Relaxed structures from a DFT study of gaseous NbO(NH2)3; name: triamidooxoniobium

They can include metastable forms and fragments. An ion may have rearranged or come apart. Learned potentials proposed many of the starting structures.

The cation of NbO(NH2)3 (6 H, 3 N, 1 Nb and 1 O atoms, charge +1, doublet), relaxed in ωB97X-D3(BJ):
11
pbc="F F F"
Nb 0.045 0.28 -0.428
O 0.802 0.814 -1.818
N -0.172 1.723 0.865
H -0.757 1.708 1.695
H 0.196 2.661 0.737
N 1.507 -1.103 0.45
H 1.434 -1.619 1.329
H 2.397 -1.33 -0.002
N -1.49 -0.852 -0.844
H -2.221 -1.14 -0.201
H -1.742 -1.142 -1.784

The anion of NbO(NH2)3 (6 H, 3 N, 1 Nb and 1 O atoms, charge -1, doublet), relaxed in ωB97X-D3(BJ):
11
pbc="F F F"
Nb -0.584 -0.204 0.062
O -2.327 -0.168 -0.04
N 0.114 -1.962 0.884
H 1.074 -2.229 1.053
H -0.494 -2.709 1.19
N 0.256 1.509 0.89
H 0.668 2.242 0.32
H -0.045 1.922 1.762
N 0.385 0.352 -1.692
H 0.172 -0.031 -2.603
H 0.781 1.278 -1.824
